Relaxed surfaces of Cs4Cd2SiGeTe8 (Pca21)

Miller indices refer to the conventional cell with roughly a = 14.8 Å, b = 7.3 Å, c = 23.4 Å. A slab's termination, or an adsorbate's site, needn't be the most stable one. Unless it was free, the lattice is the bulk crystal's, which may come from another functional.

A (012) slab (16 Cd, 32 Cs, 8 Ge, 8 Si and 64 Te atoms), relaxed in r2SCAN+rVV10 with the first 44 atoms held:
128
Lattice="14.7872 0 0 0 27.5929 0 0 0 28.3807" pbc="T T F"
Cs 11.285 12.956 11.803
Cs 10.895 26.752 11.803
Cs 8.376 5.623 12.373
Cs 13.805 19.419 12.373
Te 12.07 4.277 12.584
Te 10.111 18.073 12.584
Cs 0.982 5.25 12.971
Cs 6.411 19.046 12.971
Te 14.197 11.038 13.16
Te 7.984 24.835 13.16
Te 7.062 8.88 13.289
Te 0.331 22.676 13.289
Cs 11.334 8.292 13.402
Cs 10.847 22.089 13.402
Cs 3.892 11.828 13.613
Cs 3.502 25.625 13.613
Cs 13.932 1.012 13.829
Cs 8.249 14.808 13.829
Te 2.781 1.854 13.999
Te 4.612 15.65 13.999
Cs 6.538 0.667 14.382
Cs 0.856 14.464 14.382
Cs 3.941 7.35 14.914
Cs 3.453 21.146 14.914
Te 10.175 1.19 15.063
Te 12.006 14.987 15.063
Te 10.082 11.47 15.213
Te 12.098 25.267 15.213
Cd 11.287 3.755 15.352
Cd 10.894 17.551 15.352
Te 6.418 4.435 15.512
Te 14.456 7.508 15.491
Te 0.976 18.232 15.512
Te 7.725 21.304 15.491
Cd 7.514 10.357 15.654
Cd 14.667 24.153 15.654
Cd 0.12 10.281 15.774
Cd 7.273 24.078 15.774
Cd 3.894 3.243 16.174
Cd 3.5 17.039 16.174
Te 9.924 6.037 16.351
Te 12.257 19.833 16.351
Te 6.225 12.728 16.465
Te 1.169 26.524 16.465
Cs 6.4 3.65 8.543
Cs 0.993 17.447 8.543
Cs 3.737 11.055 8.74
Cs 3.656 24.852 8.74
Te 10.034 5.054 8.914
Te 12.147 18.851 8.914
Te 12.017 1.402 9.012
Te 10.164 15.198 9.012
Te 6.457 8.237 9.25
Te 14.474 11.207 9.161
Te 0.937 22.033 9.25
Te 7.707 25.004 9.161
Cd 11.182 7.41 9.755
Cd 10.999 21.207 9.755
Cd 14.519 0.728 9.947
Cd 7.662 14.525 9.947
Te 1.377 2.942 9.985
Te 6.017 16.738 9.985
Te 9.942 9.878 10.137
Te 12.239 23.675 10.137
Te 4.642 0.521 10.436
Te 2.751 14.318 10.436
Ge 10.891 3.181 10.545
Te 13.858 7.443 10.517
Ge 11.29 16.978 10.545
Te 8.323 21.239 10.517
Cd 4.243 7.236 10.599
Cd 0.064 13.515 10.605
Cd 3.151 21.033 10.599
Cd 7.33 27.312 10.605
Si 7.567 9.768 10.966
Te 6.653 12.163 11.024
Si 14.614 23.564 10.966
Te 0.74 25.959 11.024
Si 0.058 9.663 11.116
Si 7.336 23.459 11.116
Te 8.545 2.13 11.283
Te 13.636 15.927 11.283
Ge 3.37 2.515 11.579
Ge 4.024 16.312 11.579
Te 4.758 4.738 11.739
Te 2.446 9.025 11.733
Te 2.635 18.535 11.739
Te 4.948 22.821 11.733
Te 13.896 3.673 16.476
Te 8.285 17.469 16.476
Te 2.742 10.361 16.835
Ge 11.344 13.149 16.806
Te 4.652 24.157 16.835
Ge 10.837 26.946 16.806
Si 7.561 5.879 17.303
Si 14.62 19.675 17.303
Si 0.113 5.832 17.368
Te 6.666 8.273 17.374
Si 7.28 19.629 17.368
Te 0.728 22.069 17.374
Te 13.625 12.07 17.505
Te 8.556 25.866 17.505
Te 4.623 0.919 17.725
Te 2.551 5.193 17.691
Te 2.771 14.716 17.725
Te 4.842 18.99 17.691
Ge 4.018 12.417 17.849
Ge 3.376 26.214 17.849
Cs 11.663 8.931 18.03
Cs 10.518 22.727 18.03
Cs 8.13 1.866 18.319
Cs 14.051 15.663 18.319
Te 11.895 0.28 18.915
Te 10.286 14.077 18.915
Cs 1.135 1.773 19.173
Cs 6.258 15.569 19.173
Cs 11.35 4.205 19.422
Cs 10.831 18.001 19.422
Cs 8.022 11.105 19.505
Cs 14.159 24.902 19.505
Te 14.225 6.614 19.598
Te 7.956 20.41 19.598
Te 7.473 5.234 19.663
Te 14.708 19.03 19.663
Cs 3.436 8.207 19.87
Cs 3.957 22.004 19.87
Te 4.52 11.993 20.295
Te 2.874 25.79 20.295

A (100) slab (8 Cd, 16 Cs, 4 Ge, 4 Si and 32 Te atoms), relaxed in r2SCAN+rVV10 with the first 24 atoms held:
64
Lattice="7.2958 0 0 0 23.4192 0 0 0 31.455" pbc="T T F"
Te 4.275 12.189 12.946
Te 6.262 3.385 13.039
Te 0.539 22.59 13.01
Te 2.805 7.395 13.197
Te 0.637 13.366 14.559
Cs 6.943 9.85 14.745
Te 4.356 20.907 14.752
Cs 3.322 1.284 14.872
Te 4.748 16.547 15.137
Te 1.297 18.311 15.396
Cd 7.225 4.097 15.607
Si 3.561 7.03 15.584
Cd 0.071 15.807 15.848
Si 3.734 18.739 15.871
Te 5.998 6.601 16.059
Te 2.548 4.837 16.318
Cs 3.974 12.993 16.583
Te 2.94 9.198 16.703
Cs 0.353 21.56 16.71
Te 6.659 1.656 16.896
Te 4.49 19.104 18.258
Te 6.757 10.88 18.445
Te 1.034 15.094 18.416
Te 3.021 0.48 18.509
Te 4.19 4.548 8.78
Te 0.794 6.806 8.959
Si 3.22 6.739 9.151
Cs 3.117 12.906 9.343
Cs 6.828 21.418 9.321
Cd 6.946 4.251 9.365
Te 4.424 8.81 9.465
Te 0.707 1.746 9.617
Te 2.828 19.347 10.364
Te 6.595 14.769 10.591
Te 4.254 0.43 11.068
Te 0.433 10.698 11.074
Ge 6.635 1.079 11.773
Cd 3.049 9.909 11.908
Cs 2.62 3.793 12.136
Cd 3.127 21.366 12.144
Cs 6.381 7.066 12.239
Cs 2.625 15.958 12.188
Cs 6.378 18.65 12.239
Ge 6.739 12.846 12.253
Ge 0.556 1.136 19.202
Cs 0.917 6.941 19.216
Cs 0.915 18.776 19.216
Cs 4.671 4.248 19.267
Cd 4.168 9.656 19.311
Cs 4.676 15.503 19.319
Cd 4.247 21.618 19.547
Ge 0.661 12.789 19.681
Te 3.042 12.139 20.387
Te 6.863 22.407 20.381
Te 0.7 3.059 20.864
Te 4.468 7.638 21.091
Te 6.588 13.455 21.838
Te 2.871 20.52 21.99
Cs 4.179 1.196 22.112
Cs 0.467 9.708 22.134
Cd 0.35 15.961 22.09
Si 4.076 18.449 22.304
Te 6.502 18.516 22.496
Te 3.106 16.257 22.675

A (012) slab (16 Cd, 32 Cs, 8 Ge, 8 Si and 64 Te atoms), relaxed in r2SCAN+rVV10 with the first 42 atoms held:
128
Lattice="14.7872 0 0 0 27.5929 0 0 0 28.7644" pbc="T T F"
Cs 8.376 1.765 12.373
Cs 13.805 15.561 12.373
Te 12.07 0.419 12.584
Te 10.111 14.215 12.584
Cs 0.982 1.392 12.971
Cs 6.411 15.188 12.971
Te 14.197 7.18 13.16
Te 7.984 20.977 13.16
Te 7.062 5.022 13.289
Te 0.331 18.818 13.289
Cs 11.334 4.434 13.402
Cs 10.847 18.231 13.402
Cs 3.892 7.97 13.613
Cs 3.502 21.766 13.613
Cs 8.249 10.95 13.829
Cs 13.932 24.746 13.829
Te 4.612 11.792 13.999
Te 2.781 25.588 13.999
Cs 0.856 10.606 14.382
Cs 6.538 24.402 14.382
Cs 3.941 3.492 14.914
Cs 3.453 17.288 14.914
Te 12.006 11.128 15.063
Te 10.175 24.925 15.063
Te 10.082 7.612 15.213
Te 12.098 21.409 15.213
Cd 10.894 13.693 15.352
Cd 11.287 27.49 15.352
Te 6.418 0.577 15.512
Te 14.456 3.65 15.491
Te 0.976 14.374 15.512
Te 7.725 17.446 15.491
Cd 7.514 6.498 15.654
Cd 14.667 20.295 15.654
Cd 0.12 6.423 15.774
Cd 7.273 20.22 15.774
Cd 3.5 13.181 16.174
Cd 3.894 26.978 16.174
Te 9.924 2.179 16.351
Te 12.257 15.975 16.351
Te 6.225 8.87 16.465
Te 1.169 22.666 16.465
Cs 6.427 27.281 8.536
Cs 3.727 7.211 8.651
Cs 3.596 20.943 8.753
Te 10.037 1.149 8.939
Te 12.218 14.954 8.938
Te 10.202 11.294 9.033
Te 12.02 25.088 9.053
Te 14.446 7.438 9.177
Te 7.656 21.105 9.179
Te 6.462 4.331 9.272
Te 0.952 18.127 9.336
Cd 11.206 3.505 9.755
Cd 11.016 17.264 9.751
Cd 7.708 10.648 9.967
Cd 14.547 24.456 9.955
Te 1.41 26.666 9.988
Te 9.939 5.961 10.134
Te 6.052 12.824 10.063
Te 12.234 19.761 10.137
Cd 0.075 9.942 10.333
Te 13.882 3.626 10.504
Ge 11.305 13.114 10.54
Te 4.698 24.225 10.493
Cd 4.213 3.381 10.587
Cd 3.174 17.034 10.644
Te 8.339 17.353 10.561
Ge 10.888 26.868 10.565
Te 2.813 10.226 10.683
Cd 7.388 23.349 10.733
Si 7.562 5.898 10.954
Te 6.65 8.274 11.004
Si 14.612 19.686 10.963
Si 0.062 5.867 11.097
Si 7.313 19.552 11.129
Te 0.706 22.104 11.081
Te 2.417 14.453 11.241
Te 8.564 25.816 11.323
Te 13.509 12.021 11.509
Ge 3.974 12.402 11.54
Ge 3.402 26.23 11.575
Te 4.768 0.875 11.711
Te 2.446 5.188 11.719
Te 4.923 18.92 11.736
Cs 11.234 9.004 11.818
Cs 11.027 22.791 11.856
Te 8.3 13.609 16.514
Te 13.856 27.445 16.603
Ge 11.295 9.335 16.807
Ge 10.837 23.088 16.808
Te 2.733 6.418 16.939
Te 4.657 20.311 16.85
Si 7.57 2.008 17.285
Si 14.622 15.828 17.306
Si 0.111 2.031 17.39
Te 6.748 4.423 17.374
Si 7.28 15.773 17.376
Te 0.726 18.218 17.398
Te 13.599 8.234 17.481
Te 8.561 22.005 17.521
Te 2.531 1.331 17.72
Te 4.84 15.12 17.713
Te 2.786 10.798 17.82
Te 4.624 24.671 17.753
Cs 11.545 5.105 17.894
Ge 4.035 8.515 17.858
Ge 3.374 22.364 17.854
Cs 10.515 18.863 18.009
Cs 14.058 11.895 18.173
Cs 8.15 25.593 18.311
Te 11.894 24.052 18.912
Te 10.326 10.214 18.984
Cs 6.283 11.755 19.161
Cs 1.128 25.438 19.165
Cs 10.841 14.19 19.427
Cs 11.373 0.418 19.463
Cs 8.05 7.294 19.461
Cs 14.135 21.056 19.482
Te 14.247 2.967 19.604
Te 7.945 16.566 19.61
Te 7.439 1.377 19.664
Te 14.712 15.164 19.669
Cs 4.194 3.822 19.945
Cs 3.936 18.149 19.86
Cs 0.874 6.796 20.187
Te 4.518 7.955 20.321
Te 2.856 21.937 20.301

A (101) slab (16 Cd, 32 Cs, 8 Ge, 8 Si and 64 Te atoms), relaxed in r2SCAN+rVV10 with the first 46 atoms held:
128
Lattice="14.5915 0 0 0 27.6969 0 0 0 28.8834" pbc="T T F"
Te 6.757 10.651 12.339
Te 14.053 10.651 12.339
Ge 0.584 12.992 12.343
Ge 7.879 12.992 12.343
Te 5.998 5.759 12.606
Te 13.294 5.759 12.606
Te 2.548 17.623 12.769
Te 9.844 17.623 12.769
Te 3.021 12.769 13.243
Te 10.316 12.769 13.243
Cd 4.132 10.206 13.546
Cd 11.428 10.206 13.546
Cd 7.225 3.4 13.561
Cd 14.521 3.4 13.561
Te 2.548 4.405 13.767
Te 9.844 4.405 13.767
Cd 7.225 17.377 13.765
Cd 14.521 17.377 13.765
Cd 3.163 24.264 13.878
Cd 10.459 24.264 13.878
Te 6.659 14.625 13.978
Te 13.955 14.625 13.978
Te 2.805 21.452 14.042
Te 10.101 21.452 14.042
Te 0.539 25.545 13.996
Te 7.835 25.545 13.996
Cs 3.322 0.629 14.442
Cs 10.618 0.629 14.442
Cs 0.891 7.796 15.012
Cs 8.187 7.796 15.012
Cs 6.405 21.905 15.424
Cs 13.7 21.905 15.424
Cs 3.322 15.391 15.889
Cs 10.618 15.391 15.889
Te 6.659 2.024 15.954
Te 13.955 2.024 15.954
Te 4.49 8.849 16.015
Te 11.786 8.849 16.015
Cs 0.353 11.752 16.013
Cs 7.648 11.752 16.013
Te 6.262 18.146 16.317
Te 13.558 18.146 16.317
Te 4.356 25.052 16.366
Te 11.652 25.052 16.366
Cs 4.714 5.191 16.714
Cs 12.01 5.191 16.714
Cs 11.257 24.205 8.531
Cs 6.607 3.764 9.295
Cs 13.92 3.823 9.265
Te 0.273 25.932 9.443
Cs 0.822 17.843 9.464
Cs 8.052 17.834 9.473
Te 7.929 26.069 9.539
Te 3.029 4.962 9.575
Te 10.323 5.035 9.555
Te 3.157 20.665 9.842
Cs 7.107 7.904 9.876
Cs 14.41 7.915 9.884
Cs 3.913 11.513 9.856
Cs 11.197 11.511 9.857
Te 0.741 13.791 9.869
Te 8.026 13.789 9.867
Te 10.322 20.716 9.86
Cs 2.67 0.95 10.458
Cs 9.925 1.322 10.726
Cs 4.689 15.443 10.916
Cs 11.992 15.441 10.912
Cs 7.19 22.709 11.194
Cs 0.339 22.686 11.316
Te 4.36 25.395 11.556
Te 3.051 8.262 11.693
Te 10.329 8.276 11.704
Te 13.624 1.358 11.833
Te 11.522 25.693 11.756
Ge 6.757 26.413 11.799
Ge 14.013 26.422 11.809
Te 6.204 1.322 11.903
Si 3.568 5.753 11.893
Si 10.864 5.775 11.895
Te 13.287 19.348 12.114
Te 6.002 19.325 12.16
Si 3.522 19.899 12.156
Si 10.805 19.91 12.168
Cs 2.635 19.158 16.981
Cs 9.937 19.173 16.996
Te 10.286 2.081 17.835
Te 3.007 2.11 17.868
Cs 7.966 26.589 17.938
Cs 0.595 26.557 17.969
Ge 0.497 2.835 18.13
Ge 7.807 2.859 18.132
Te 1.137 5.407 18.132
Te 8.448 5.403 18.123
Te 1.323 23.033 18.105
Te 8.616 23.062 18.136
Si 3.68 9.733 18.306
Si 10.978 9.746 18.307
Si 3.733 23.719 18.429
Si 11.032 23.76 18.449
Te 4.704 12.03 18.536
Te 11.985 12.059 18.492
Te 0.448 14.511 18.591
Te 7.738 14.515 18.591
Ge 6.708 16.911 18.658
Ge 14.008 16.906 18.66
Te 1.266 9.923 18.943
Te 8.557 9.953 18.942
Cd 14.322 7.634 19.038
Te 4.675 21.473 19.032
Cd 7.104 7.619 19.053
Te 11.957 21.506 19.065
Cd 4.434 0.139 19.234
Cd 3.152 14.24 19.296
Cd 10.442 14.252 19.293
Cd 11.709 0.274 19.381
Cd 0.049 20.944 19.432
Cd 7.366 20.949 19.44
Te 4.28 16.757 19.573
Te 11.579 16.766 19.574
Te 11.745 7.916 19.84
Te 4.514 7.93 19.874
Te 6.592 1.83 20.169
Te 14.004 1.828 20.215
Te 0.815 18.427 20.227
Te 8.109 18.424 20.234
Te 4.266 25.324 20.306
Te 11.599 25.378 20.311
Cs 3.456 4.26 21.002

A (201) slab (16 Cd, 32 Cs, 8 Ge, 8 Si and 64 Te atoms), relaxed in r2SCAN+rVV10 with the first 62 atoms held:
128
Lattice="7.2958 0 0 0 49.1172 0 0 0 31.568" pbc="T T F"
Te 2.805 6.29 12.581
Cd 0.071 15.11 12.577
Te 4.49 30.849 12.581
Cd 7.225 39.668 12.577
Te 3.021 23.627 12.678
Te 4.275 48.186 12.678
Ge 0.584 24.459 13.088
Ge 6.712 49.017 13.088
Cs 6.943 9.097 13.319
Cs 0.353 33.656 13.319
Te 6.262 2.418 13.638
Te 1.034 26.977 13.638
Te 4.49 18.98 13.882
Te 2.805 43.538 13.882
Cs 3.974 12.648 14.125
Cs 3.322 37.207 14.125
Cd 4.132 21.741 14.44
Cd 3.163 46.3 14.44
Te 6.757 22.95 14.879
Te 0.539 47.508 14.879
Si 3.561 6.66 14.967
Si 3.734 31.219 14.967
Te 1.034 15.204 15.241
Te 6.262 39.762 15.241
Cs 0.891 19.066 15.334
Cs 6.405 43.625 15.334
Te 2.94 9.065 15.382
Te 4.356 33.623 15.382
Te 5.998 6.395 15.549
Te 1.297 30.953 15.549
Cd 7.225 3.871 15.872
Cd 0.071 28.429 15.872
Cs 3.322 0.967 16.018
Cs 3.974 25.525 16.018
Cs 4.714 16.083 16.224
Cs 2.582 40.642 16.224
Te 2.548 4.791 16.327
Te 4.748 29.349 16.327
Te 6.757 11.194 16.536
Te 0.539 35.752 16.536
Te 2.94 21.869 17.046
Te 4.356 46.428 17.046
Ge 0.584 13.457 17.136
Ge 6.712 38.016 17.136
Cd 4.132 10.456 17.59
Cd 3.163 35.015 17.59
Te 6.659 1.931 17.837
Te 0.637 26.49 17.837
Te 3.021 13.012 17.949
Te 4.275 37.571 17.949
Cs 0.891 7.753 18.394
Te 5.998 19.588 18.443
Cs 6.405 32.312 18.394
Te 1.297 44.146 18.443
Te 2.548 17.827 18.727
Cs 6.943 23.081 18.717
Te 4.748 42.386 18.727
Cs 0.353 47.64 18.717
Si 3.561 20.139 18.767
Si 3.734 44.698 18.767
Te 6.659 14.62 19.133
Te 0.637 39.178 19.133
Te 6.711 12.64 7.893
Te 0.585 37.199 7.893
Cs 6.716 16.522 8.711
Cs 0.579 41.081 8.711
Cs 3.017 13.51 8.849
Cs 4.279 38.069 8.849
Te 0.526 8.798 9.601
Te 4.158 19.072 9.641
Te 6.77 33.356 9.601
Te 3.138 43.63 9.641
Ge 6.889 11.243 9.981
Ge 0.406 35.801 9.981
Te 0.449 0.058 10.775
Te 6.847 24.616 10.775
Cd 2.892 8.7 11.042
Te 4.48 10.92 10.993
Cd 4.404 33.258 11.042
Te 2.816 35.478 10.993
Cs 7.098 20.993 11.319
Cs 0.198 45.552 11.319
Cs 6.448 5.483 11.458
Cs 0.848 30.041 11.458
Si 3.759 17.854 11.719
Si 3.537 42.412 11.719
Te 4.652 15.465 11.845
Te 1.241 17.526 11.826
Te 2.644 40.024 11.845
Te 6.055 42.085 11.826
Te 0.852 12.416 11.955
Te 6.443 36.974 11.955
Cs 2.68 2.441 12.296
Cs 4.616 27 12.296
Cd 7.198 17.276 19.046
Cd 0.098 41.835 19.046
Cs 4.755 4.832 19.356
Cs 2.541 29.391 19.356
Te 4.472 8.489 19.574
Te 2.824 33.048 19.574
Te 2.995 1.485 19.759
Te 4.301 26.044 19.759
Ge 0.475 2.148 20.16
Ge 6.821 26.707 20.16
Cs 7.252 11.238 20.372
Cs 0.044 35.796 20.372
Cd 2.939 23.825 20.662
Cd 4.357 48.383 20.662
Te 1.13 4.598 20.861
Te 6.166 29.156 20.861
Te 2.885 21.118 20.994
Te 4.411 45.676 20.994
Cs 3.249 14.606 21.261
Cs 4.047 39.165 21.261
Te 6.628 0.631 21.922
Te 0.668 25.19 21.922
Si 3.746 8.906 21.994
Si 3.55 33.465 21.994
Cd 7.075 6.599 22.248
Cd 0.221 31.158 22.248
Te 1.303 8.818 22.628
Te 5.993 33.377 22.628
Te 4.396 11.12 22.794
Te 2.9 35.678 22.794
Te 4.51 6.734 23.122
Te 2.786 31.293 23.122
Cs 3.693 2.995 23.209
Cs 3.603 27.554 23.209

A (214) slab (24 Cd, 48 Cs, 12 Ge, 12 Si and 96 Te atoms), relaxed in r2SCAN+rVV10 with the first 72 atoms held:
192
Lattice="20.7744 0 0 -0.2768 31.3042 0 0 0 29.2475" pbc="T T F"
Te 15.231 7.256 12.325
Te 2.227 11.284 12.293
Te 5.995 30.27 12.446
Te 16.743 16.958 12.467
Te 11.528 5.409 12.635
Te 1.076 29.072 12.601
Te 7.936 8.524 12.868
Te 3.963 6.663 12.993
Te 11.619 10.615 13.047
Te 17.721 0.755 13.087
Te 3.937 2.655 13.134
Te 0.911 18.27 13.176
Te 0.246 4.808 13.313
Te 6.009 22.055 13.287
Te 3.477 26.026 13.319
Te 14.226 13.701 13.48
Te 10.28 28.276 13.498
Te 14.559 29.045 13.828
Cs 7.306 4.761 13.926
Te 15.515 21.462 13.955
Cs 20.046 24.56 13.989
Cs 18.319 28.295 14.012
Cs 0.541 1.102 14.067
Te 12.87 25.357 14.073
Te 12.872 1.679 14.235
Ge 2.708 4.713 14.184
Cs 17.236 4.453 14.273
Cs 8.417 12.416 14.268
Cs 11.067 16.572 14.272
Cd 15.504 24.248 14.325
Cs 9.164 24.227 14.364
Cd 5.089 0.471 14.524
Cd 5.535 8.413 14.531
Ge 13.347 20.11 14.472
Si 2.244 27.876 14.5
Cd 15.376 0.403 14.599
Si 12.509 27.794 14.592
Si 12.853 12.008 14.743
Si 2.587 12.09 14.651
Cd 15.409 15.943 14.726
Cd 5.122 16.01 14.65
Ge 12.275 4.162 14.806
Cs 8.386 19.616 14.825
Cd 4.437 23.791 14.841
Cs 0.808 7.992 15.021
Cd 15.242 7.955 15.047
Cs 6.68 27.453 14.961
Ge 2.14 19.558 15.093
Te 2.036 22.152 15.15
Cs 9.43 0.095 15.203
Cs 17.552 11.574 15.217
Te 2.776 14.551 15.18
Cs 18.316 19.308 15.172
Te 4.817 11.062 15.26
Te 4.601 18.705 15.292
Cs 10.7 7.659 15.396
Cs 19.957 15.565 15.408
Te 11.666 21.643 15.724
Te 3.478 29.653 15.801
Te 0.537 11.481 15.984
Te 7.626 15.801 15.96
Te 14.094 18.103 15.97
Te 10.107 3.81 16.21
Te 13.956 5.587 16.179
Te 17.877 7.838 16.178
Te 14.02 10.266 16.158
Te 0.87 26.824 16.332
Te 11.618 13.512 16.352
Te 6.403 1.963 16.52
Te 16.726 25.626 16.486
Te 2.812 5.078 16.753
Te 6.495 7.169 16.932
Te 7.046 15.559 8.395
Cs 6.936 19.47 8.363
Te 16.404 8.682 8.623
Te 16.663 23.142 8.556
Te 6.137 1.08 8.711
Te 16.508 14.415 9.008
Te 8.949 10.244 9.114
Te 5.43 22.913 9.084
Te 8.884 6.219 9.197
Te 8.599 29.702 9.287
Te 15.681 0.246 9.476
Cs 5.612 12.079 9.494
Te 19.471 17.022 9.539
Te 5.211 8.318 9.559
Cs 16.297 19.64 9.829
Cs 4.554 27.523 9.841
Te 19.964 1.085 9.901
Te 18.187 5.356 9.941
Cs 12.378 8.212 9.886
Cs 5.544 4.572 9.99
Te 20.504 24.806 10.105
Cs 14.629 27.685 10.141
Te 18.063 28.83 10.084
Ge 7.626 8.298 10.325
Cs 2.94 0.318 10.357
Cs 1.179 7.394 10.414
Si 7.468 0.152 10.527
Cs 13.42 15.837 10.45
Ge 18.139 23.659 10.51
Ge 17.254 7.676 10.742
Si 17.858 15.442 10.736
Si 7.656 15.633 10.743
Si 17.533 31.238 10.665
Te 9.462 22.389 10.779
Cd 20.27 27.419 10.94
Cd 9.617 4.263 10.957
Cd 10.051 11.837 11.047
Cs 13.525 23.089 11.039
Cs 14.836 3.566 11.058
Ge 6.924 23.135 11.093
Cd 8.891 27.665 11.073
Cs 11.871 30.936 11.143
Cd 19.673 3.435 11.247
Cs 16.065 11.335 11.196
Te 9.921 14.579 11.337
Cs 1.994 15.147 11.341
Cd 19.709 19.042 11.367
Cd 9.908 19.747 11.393
Cs 2.438 22.057 11.389
Te 7.78 18.01 11.695
Te 7.09 25.697 11.695
Te 8.978 1.763 11.834
Cd 20.246 11.394 11.861
Te 12.628 19.322 12.03
Te 19.014 21.615 12.027
Te 16.854 25.303 12.085
Te 5.856 14.647 12.243
Te 19.034 8.941 12.285
Te 19.079 13.844 12.32
Te 19.58 2.922 16.739
Te 19.421 30.426 16.906
Te 12.341 28.667 16.997
Te 16.571 14.747 17.06
Te 15.88 1.158 17.271
Te 0.917 18.739 17.29
Te 5.026 24.981 17.315
Te 7.648 22.071 17.38
Te 19.001 22.625 17.431
Te 9.101 10.191 17.47
Cd 0.082 5.173 17.684
Cd 9.934 20.619 17.821
Cs 15.306 21.123 17.824
Cd 9.75 28.13 17.818
Te 10.432 17.954 17.927
Cs 13.059 24.906 17.879
Te 9.267 25.438 17.921
Cs 2.204 1.17 17.958
Cd 19.72 27.947 17.975
Ge 18.343 1.006 18.132
Cs 3.11 8.901 18.147
Cs 12.202 1.233 18.152
Te 7.464 29.576 18.155
Cd 9.801 12.705 18.29
Cd 20.201 12.698 18.272
Cs 5.946 13.018 18.364
Ge 8.192 16.65 18.4
Cd 19.506 20.074 18.436
Cs 3.298 16.27 18.506
Si 18.053 8.47 18.601
Cs 4.427 20.892 18.588
Si 7.09 24.247 18.611
Si 17.538 24.434 18.581
Ge 7.033 0.753 18.731
Cd 9.262 4.687 18.688
Si 7.505 8.646 18.732
Cs 1.463 24.04 18.737
Cs 16.087 28.899 18.909
Cs 12.368 8.064 18.986
Cs 17.066 4.498 19.211
Te 20.331 15.269 19.167
Ge 17.745 15.803 19.202
Cs 13.411 16.012 19.186
Te 20.266 7.324 19.29
Te 18.42 10.886 19.278
Te 17.503 18.427 19.324
Cs 14.942 11.929 19.502
Cs 5.536 4.415 19.735
Te 6.448 17.824 19.741
Te 16.007 8.007 19.898
Te 18.991 26.124 19.852
Te 8.826 2.213 19.98
Te 9.012 14.673 19.97
Cs 4.866 27.782 20.072
Te 8.825 6.952 20.155
Te 15.868 23.811 20.231
Te 5.075 0.481 20.305
Te 6.007 9.747 20.296
Te 18.384 0.97 20.599
Te 6.448 24.185 20.926
Te 16.521 14.921 21.189
